Relaxed structures: F-43m BeS(110) on R-3m KErTe2(10-14)

8 cells of BeS(110) on 3 of KErTe2(10-14), with [001] along [20-2-1]; the film is strained by −1.5% and −3.5% in the plane and +1.1% along its normal. The learned potential PET-MAD placed the film on the substrate, for up to three pairs of terminations. DFT then relaxed up to 6 Å on each side of the interface, with the rest of the substrate held and the rest of the film rigid, and the same atoms of each slab alone.

The interface (88 Be, 18 Er, 18 K, 88 S and 36 Te atoms), relaxed in r2SCAN+rVV10:
248
Lattice="0 9.585 0 -13.2855 0 0 0 0 50.4" pbc="T T F"
Te -8.856 1.958 6.798
Te -4.427 1.958 6.798
Te 0.001 1.958 6.798
K -11.068 8.835 6.935
K -6.639 8.835 6.935
K -2.211 8.835 6.935
Te -8.858 6.11 7.192
Te -4.43 6.11 7.192
Te -0.001 6.11 7.192
Er -11.072 3.94 7.313
Er -6.644 3.94 7.313
Er -2.215 3.94 7.313
K -8.857 1.347 10.276
K -4.428 1.347 10.276
K 0 1.347 10.276
Te -11.074 4.013 10.286
Te -6.645 4.013 10.286
Te -2.217 4.013 10.286
Er -8.86 6.192 10.298
Er -4.432 6.192 10.298
Er -0.003 6.192 10.298
Te -11.073 8.303 10.464
Te -6.645 8.303 10.464
Te -2.216 8.303 10.464
Te -8.857 6.12 13.416
Te -4.428 6.12 13.416
Te 0 6.12 13.416
K -11.071 3.447 13.591
K -6.643 3.447 13.591
K -2.214 3.447 13.591
Er -11.071 8.239 13.591
Er -6.643 8.239 13.591
Er -2.214 8.239 13.591
Te -8.857 0.774 13.766
Te -4.428 0.774 13.766
Te 0 0.774 13.766
Te -11.071 8.166 16.66
Te -6.643 8.166 16.66
Te -2.214 8.166 16.66
Er -8.857 0.7 16.835
Er -4.428 0.7 16.835
Er 0 0.7 16.835
K -8.857 5.493 16.835
K -4.428 5.493 16.835
K 0 5.493 16.835
Te -11.071 2.82 17.009
Te -6.643 2.82 17.009
Te -2.214 2.82 17.009
Te -8.882 0.638 19.864
Te -4.425 0.638 19.865
Te -0.011 0.635 19.919
Er -6.655 2.724 20.077
Er -11.105 2.769 20.113
Er -2.205 2.77 20.112
K -11.077 7.527 20.13
K -6.655 7.548 20.083
K -2.235 7.527 20.132
Te -8.853 4.859 20.218
Te -4.462 4.859 20.22
Te -0.014 4.889 20.473
K -8.919 9.568 23.137
K -4.415 9.57 23.143
Te -6.667 2.617 23.169
Te -11.057 2.675 23.181
Te -2.273 2.675 23.176
Er -8.82 4.754 23.246
Er -4.516 4.752 23.248
K -0.029 9.518 23.359
Te -6.67 6.946 23.521
Er -0.026 4.723 23.649
Te -10.953 6.889 23.642
Te -2.388 6.888 23.647
Be -6.683 6.159 25.907
S -8.421 4.989 25.987
S -4.946 4.989 25.988
Be -10.15 6.168 25.995
Be -3.216 6.166 26.001
S -11.687 0.228 26.077
S -1.69 0.228 26.076
S -8.358 0.259 26.053
S -5.018 0.258 26.054
S -11.751 4.874 26.146
S -1.62 4.867 26.15
Be -6.688 1.309 26.361
Be -10.028 1.256 26.462
Be -3.348 1.252 26.47
Be -0.046 1.192 26.6
Be -0.045 5.936 26.662
S -10.021 7.403 27.746
S -6.687 7.394 27.706
S -3.353 7.403 27.747
S -6.687 2.701 27.834
Be -8.367 3.909 27.783
Be -5.007 3.909 27.784
Be -8.344 8.628 27.76
Be -5.032 8.627 27.76
Be -11.637 8.657 27.819
Be -1.739 8.658 27.819
S -10.004 2.659 27.904
S -3.372 2.658 27.907
Be -11.684 3.826 27.916
Be -1.692 3.825 27.919
S -0.045 7.474 27.912
S -0.045 2.618 27.988
Be -10.002 6.28 29.543
Be -6.688 6.284 29.521
Be -3.374 6.28 29.544
S -11.651 0.221 29.593
S -8.338 0.211 29.555
S -5.038 0.211 29.556
S -1.724 0.221 29.593
Be -9.988 1.443 29.615
Be -3.389 1.442 29.617
Be -6.688 1.464 29.574
S -11.665 5.048 29.605
S -8.348 5.05 29.557
S -5.028 5.05 29.558
S -1.711 5.048 29.606
Be -0.045 6.258 29.627
Be -0.045 1.409 29.661
S -10.009 2.637 31.318
S -6.688 2.637 31.318
S -3.366 2.637 31.318
S -0.045 2.637 31.318
Be -11.67 3.861 31.318
Be -8.348 3.861 31.318
Be -5.027 3.861 31.318
Be -1.706 3.861 31.318
S -10.009 7.429 31.318
S -6.688 7.429 31.318
S -3.366 7.429 31.318
S -0.045 7.429 31.318
Be -11.67 8.654 31.318
Be -8.348 8.654 31.318
Be -5.027 8.654 31.318
Be -1.706 8.654 31.318
S -11.67 0.24 33.057
S -8.348 0.24 33.057
S -5.027 0.24 33.057
S -1.706 0.24 33.057
Be -10.009 1.465 33.057
Be -6.688 1.465 33.057
Be -3.366 1.465 33.057
Be -0.045 1.465 33.057
S -11.67 5.033 33.057
S -8.348 5.033 33.057
S -5.027 5.033 33.057
S -1.706 5.033 33.057
Be -10.009 6.258 33.057
Be -6.688 6.258 33.057
Be -3.366 6.258 33.057
Be -0.045 6.258 33.057
S -10.009 2.637 34.797
S -6.688 2.637 34.797
S -3.366 2.637 34.797
S -0.045 2.637 34.797
Be -11.67 3.861 34.797
Be -8.348 3.861 34.797
Be -5.027 3.861 34.797
Be -1.706 3.861 34.797
S -10.009 7.429 34.797
S -6.688 7.429 34.797
S -3.366 7.429 34.797
S -0.045 7.429 34.797
Be -11.67 8.654 34.797
Be -8.348 8.654 34.797
Be -5.027 8.654 34.797
Be -1.706 8.654 34.797
S -11.67 0.24 36.537
S -8.348 0.24 36.537
S -5.027 0.24 36.537
S -1.706 0.24 36.537
Be -10.009 1.465 36.537
Be -6.688 1.465 36.537
Be -3.366 1.465 36.537
Be -0.045 1.465 36.537
S -11.67 5.033 36.537
S -8.348 5.033 36.537
S -5.027 5.033 36.537
S -1.706 5.033 36.537
Be -10.009 6.258 36.537
Be -6.688 6.258 36.537
Be -3.366 6.258 36.537
Be -0.045 6.258 36.537
S -10.009 2.637 38.277
S -6.688 2.637 38.277
S -3.366 2.637 38.277
S -0.045 2.637 38.277
Be -11.67 3.861 38.277
Be -8.348 3.861 38.277
Be -5.027 3.861 38.277
Be -1.706 3.861 38.277
S -10.009 7.429 38.277
S -6.688 7.429 38.277
S -3.366 7.429 38.277
S -0.045 7.429 38.277
Be -11.67 8.654 38.277
Be -8.348 8.654 38.277
Be -5.027 8.654 38.277
Be -1.706 8.654 38.277
S -11.67 0.233 40.024
S -8.349 0.233 40.024
S -5.028 0.233 40.024
S -1.706 0.233 40.024
Be -10.009 1.464 39.988
Be -6.688 1.464 39.988
Be -3.367 1.464 39.988
Be -0.045 1.464 39.988
S -11.67 5.026 40.024
S -8.349 5.026 40.024
S -5.028 5.026 40.024
S -1.706 5.026 40.024
Be -10.009 6.257 39.988
Be -6.688 6.257 39.988
Be -3.367 6.257 39.988
Be -0.045 6.257 39.988
S -10.009 2.641 41.728
S -6.688 2.641 41.728
S -3.366 2.641 41.728
S -0.045 2.641 41.728
S -10.009 7.434 41.728
S -6.688 7.434 41.728
S -3.366 7.434 41.728
S -0.045 7.434 41.728
Be -11.67 3.865 41.8
Be -8.349 3.865 41.8
Be -5.028 3.865 41.8
Be -1.706 3.865 41.8
Be -11.67 8.658 41.8
Be -8.349 8.658 41.8
Be -5.028 8.658 41.8
Be -1.706 8.658 41.8
Be -10.012 1.123 43.075
Be -6.69 1.123 43.075
Be -3.369 1.123 43.075
Be -0.048 1.123 43.075
Be -10.012 5.916 43.075
Be -6.69 5.916 43.075
Be -3.369 5.916 43.075
Be -0.048 5.916 43.075
S -11.673 0.163 43.587
S -8.351 0.163 43.587
S -5.03 0.163 43.587
S -1.708 0.163 43.587
S -11.673 4.955 43.587
S -8.351 4.955 43.587
S -5.03 4.955 43.587
S -1.708 4.955 43.587

The strained slab of F-43m BeS(110) alone (88 Be and 88 S atoms), relaxed in r2SCAN+rVV10:
176
Lattice="0 9.585 0 -13.2855 0 0 0 0 30.72" pbc="T T F"
S -11.678 0.176 6.559
S -8.357 0.176 6.559
S -5.036 0.176 6.559
S -1.715 0.176 6.559
S -11.678 4.969 6.559
S -8.357 4.968 6.559
S -5.036 4.969 6.559
S -1.715 4.969 6.559
Be -10.018 1.152 7.05
Be -6.697 1.152 7.05
Be -3.375 1.152 7.05
Be -0.054 1.152 7.05
Be -10.018 5.944 7.05
Be -6.697 5.944 7.05
Be -3.375 5.944 7.05
Be -0.054 5.944 7.05
Be -11.678 3.874 8.345
Be -8.357 3.874 8.345
Be -5.036 3.874 8.345
Be -1.714 3.874 8.345
Be -11.679 8.666 8.345
Be -8.357 8.666 8.345
Be -5.036 8.666 8.345
Be -1.714 8.666 8.345
S -10.018 2.645 8.424
S -6.696 2.645 8.424
S -3.375 2.645 8.424
S -0.054 2.645 8.424
S -10.018 7.437 8.424
S -6.696 7.437 8.424
S -3.375 7.437 8.424
S -0.054 7.437 8.424
S -11.678 0.237 10.136
S -8.357 0.237 10.135
S -5.036 0.237 10.136
S -1.714 0.237 10.136
S -11.678 5.029 10.136
S -8.357 5.029 10.136
S -5.036 5.029 10.136
S -1.714 5.029 10.136
Be -10.018 1.466 10.165
Be -6.697 1.466 10.165
Be -3.375 1.466 10.165
Be -0.054 1.466 10.165
Be -10.018 6.258 10.165
Be -6.697 6.258 10.165
Be -3.375 6.258 10.165
Be -0.054 6.258 10.165
S -10.018 2.644 11.882
S -6.697 2.644 11.882
S -3.375 2.644 11.882
S -0.054 2.644 11.882
Be -11.678 3.869 11.881
Be -8.357 3.869 11.881
Be -5.036 3.869 11.881
Be -1.714 3.869 11.881
S -10.018 7.436 11.882
S -6.697 7.436 11.882
S -3.375 7.436 11.882
S -0.054 7.436 11.882
Be -11.678 8.661 11.881
Be -8.357 8.661 11.881
Be -5.036 8.661 11.881
Be -1.714 8.661 11.881
S -11.678 0.248 13.621
S -8.357 0.248 13.621
S -5.036 0.248 13.621
S -1.714 0.248 13.621
Be -10.018 1.472 13.621
Be -6.696 1.472 13.621
Be -3.375 1.472 13.621
Be -0.054 1.472 13.621
S -11.678 5.04 13.621
S -8.357 5.04 13.621
S -5.036 5.04 13.621
S -1.714 5.04 13.621
Be -10.018 6.265 13.621
Be -6.696 6.265 13.621
Be -3.375 6.265 13.621
Be -0.054 6.265 13.621
S -10.018 2.644 15.361
S -6.697 2.644 15.361
S -3.375 2.644 15.361
S -0.054 2.644 15.361
Be -11.678 3.869 15.361
Be -8.357 3.869 15.361
Be -5.036 3.869 15.361
Be -1.714 3.869 15.361
S -10.018 7.436 15.361
S -6.697 7.436 15.361
S -3.375 7.436 15.361
S -0.054 7.436 15.361
Be -11.678 8.661 15.361
Be -8.357 8.661 15.361
Be -5.036 8.661 15.361
Be -1.714 8.661 15.361
S -11.678 0.248 17.101
S -8.357 0.248 17.101
S -5.036 0.248 17.101
S -1.714 0.248 17.101
Be -10.018 1.472 17.101
Be -6.696 1.472 17.101
Be -3.375 1.472 17.101
Be -0.054 1.472 17.101
S -11.678 5.04 17.101
S -8.357 5.04 17.101
S -5.036 5.04 17.101
S -1.714 5.04 17.101
Be -10.018 6.265 17.101
Be -6.696 6.265 17.101
Be -3.375 6.265 17.101
Be -0.054 6.265 17.101
S -10.018 2.644 18.84
S -6.697 2.644 18.84
S -3.375 2.644 18.84
S -0.054 2.644 18.84
Be -11.678 3.869 18.84
Be -8.357 3.869 18.84
Be -5.036 3.869 18.84
Be -1.714 3.869 18.84
S -10.018 7.436 18.84
S -6.697 7.436 18.84
S -3.375 7.436 18.84
S -0.054 7.436 18.84
Be -11.678 8.661 18.84
Be -8.357 8.661 18.84
Be -5.036 8.661 18.84
Be -1.714 8.661 18.84
S -11.679 0.24 20.587
S -8.358 0.24 20.587
S -5.036 0.24 20.587
S -1.715 0.24 20.587
Be -10.018 1.471 20.551
Be -6.697 1.471 20.551
Be -3.375 1.471 20.551
Be -0.054 1.471 20.551
S -11.679 5.033 20.587
S -8.358 5.033 20.587
S -5.036 5.033 20.587
S -1.715 5.033 20.587
Be -10.018 6.264 20.551
Be -6.697 6.264 20.551
Be -3.375 6.264 20.551
Be -0.054 6.264 20.551
S -10.018 2.648 22.292
S -6.697 2.648 22.292
S -3.375 2.648 22.292
S -0.054 2.648 22.292
S -10.018 7.441 22.292
S -6.697 7.441 22.292
S -3.375 7.441 22.292
S -0.054 7.441 22.292
Be -11.679 3.872 22.364
Be -8.358 3.872 22.364
Be -5.036 3.872 22.364
Be -1.715 3.872 22.364
Be -11.679 8.665 22.364
Be -8.358 8.665 22.364
Be -5.036 8.665 22.364
Be -1.715 8.665 22.364
Be -10.021 1.13 23.639
Be -6.699 1.13 23.639
Be -3.378 1.13 23.639
Be -0.056 1.13 23.639
Be -10.021 5.923 23.639
Be -6.699 5.923 23.639
Be -3.378 5.923 23.639
Be -0.056 5.923 23.639
S -11.681 0.17 24.151
S -8.36 0.17 24.151
S -5.038 0.17 24.151
S -1.717 0.17 24.151
S -11.681 4.962 24.151
S -8.36 4.962 24.151
S -5.038 4.962 24.151
S -1.717 4.962 24.151
